Relaxed structures: P-43m Cu3NbSe4(100) on Fd-3m Ge(100)

2 cells of Cu3NbSe4(100) on 4 of Ge(100), with [011] along [011]; the film is strained by +0.6% and +0.6% in the plane and −0.1% along its normal. The learned potential PET-MAD placed the film on the substrate, for up to three pairs of terminations. DFT then relaxed up to 6 Å on each side of the interface, with the rest of the substrate held and the rest of the film rigid, and the same atoms of each slab alone.

The strained slab of P-43m Cu3NbSe4(100) alone (24 Cu, 8 Nb and 32 Se atoms), relaxed in r2SCAN+rVV10:
64
Lattice="8.0016 0 0 0 8.0016 0 0 0 35.84" pbc="T T F"
Cu 1.866 0.102 6.993
Se 3.894 0.102 8.121
Se 7.841 0.101 8.123
Se 3.836 4.102 8.101
Se 7.902 4.102 8.102
Nb 5.869 4.102 9.418
Cu 3.831 2.149 9.52
Cu 7.905 2.148 9.52
Cu 3.833 6.056 9.52
Cu 7.905 6.055 9.522
Nb 1.868 0.101 9.574
Se 5.868 2.107 10.873
Se 5.868 6.097 10.874
Se 1.867 2.114 10.954
Se 1.869 6.091 10.954
Cu 1.869 0.102 12.324
Cu 5.87 4.102 12.269
Se 3.868 0.108 13.691
Se 7.873 0.096 13.692
Se 3.873 4.097 13.692
Se 7.869 4.109 13.691
Nb 1.87 0.099 15.104
Cu 3.867 2.102 15.112
Cu 7.873 2.102 15.097
Nb 5.871 4.099 15.104
Cu 3.872 6.103 15.097
Cu 7.867 6.103 15.112
Se 1.86 2.1 16.516
Se 5.875 2.099 16.513
Se 1.874 6.1 16.513
Se 5.861 6.101 16.516
Cu 1.867 0.099 17.911
Cu 5.868 4.1 17.911
Se 3.868 0.108 19.308
Se 7.873 0.096 19.309
Se 3.873 4.097 19.309
Se 7.869 4.109 19.308
Nb 1.87 0.099 20.721
Cu 3.867 2.102 20.73
Cu 7.873 2.102 20.715
Nb 5.871 4.099 20.721
Cu 3.872 6.103 20.715
Cu 7.867 6.103 20.73
Se 1.86 2.1 22.133
Se 5.875 2.099 22.13
Se 1.874 6.1 22.13
Se 5.861 6.101 22.133
Cu 1.867 0.099 23.528
Cu 5.868 4.1 23.528
Se 3.856 0.096 24.948
Se 3.867 4.096 24.887
Se 7.875 4.098 24.883
Se 7.887 0.097 24.954
Cu 3.833 2.12 26.317
Cu 7.918 2.126 26.313
Nb 5.873 4.098 26.266
Cu 3.828 6.073 26.312
Cu 7.917 6.072 26.318
Nb 1.872 0.097 26.407
Se 1.871 2.126 27.728
Se 5.875 2.067 27.711
Se 1.871 6.07 27.729
Se 5.869 6.133 27.706
Cu 5.856 4.101 28.845
